Relaxed surfaces of Ba2Cu5O10 (P2/m)

Miller indices refer to the conventional cell with roughly a = 4.4 Å, b = 5.8 Å, c = 10.7 Å, beta = 94.7°. A slab's termination, or an adsorbate's site, needn't be the most stable one. Unless it was free, the lattice is the bulk crystal's, which may come from another functional.

A (11-2) slab (8 Ba, 20 Cu and 40 O atoms, net moment 3.7 μB), relaxed in r2SCAN with the first 34 atoms held:
68
Lattice="7.4004 0 0 2.1555 12.2648 0 0 0 25.9405" pbc="T T F"
O 3.748 6.082 10.829
O 2.74 8.555 10.828
O 4.762 3.619 10.898
O 5.772 1.154 10.965
O 8.997 10.972 11.004
Ba 8.418 6.582 11.405
Cu 4.241 7.741 11.374
Cu 6.279 2.816 11.484
Cu 5.206 5.26 11.529
Cu 3.12 10.17 11.506
Cu 7.244 0.335 11.639
Ba 3.067 1.494 11.608
O 5.713 6.922 12.048
O 4.643 9.369 12.008
O 6.723 4.457 12.114
O 7.737 1.995 12.183
O 3.501 11.786 12.185
O 2.083 5.638 13.826
O 8.47 8.101 13.757
O 7.461 10.574 13.756
O 4.163 0.726 13.932
O 3.093 3.173 13.893
Ba 5.739 8.601 14.333
Cu 8.962 9.76 14.302
Cu 3.6 4.835 14.411
Cu 7.841 12.19 14.434
Ba 7.789 3.513 14.536
Cu 2.527 7.279 14.457
Cu 4.565 2.354 14.567
O 9.365 11.388 14.936
O 4.044 6.476 15.042
O 3.034 8.941 14.976
O 6.066 1.54 15.113
O 5.058 4.014 15.111
O 5.385 6.478 7.956
O 6.388 4.023 8.113
O 4.285 8.929 8.114
O 7.447 1.572 8.155
O 3.193 11.397 8.227
Cu 6.929 5.699 8.466
Cu 5.841 8.14 8.488
Cu 1.608 0.796 8.593
Cu 7.927 3.238 8.627
Ba 3.746 4.586 8.62
Cu 4.751 10.583 8.616
Ba 8.01 11.778 8.767
O 7.383 7.362 8.95
O 6.34 9.806 8.921
O 1.071 4.926 9.048
O 2.122 2.47 9.072
O 5.31 12.249 9.09
O 7.735 5.17 16.893
O 6.684 7.625 16.868
O 5.652 10.111 16.851
O 2.466 0.289 17.019
O 1.423 2.733 16.991
Ba 2.951 10.582 17.174
Ba 5.06 5.509 17.32
Cu 8.279 6.857 17.314
Cu 7.198 9.3 17.347
Cu 6.21 11.777 17.324
Cu 2.965 1.956 17.453
Cu 1.877 4.396 17.475
O 7.768 10.963 17.714
O 4.521 1.167 17.827
O 2.418 6.072 17.828
O 8.759 8.524 17.786
O 3.421 3.617 17.984
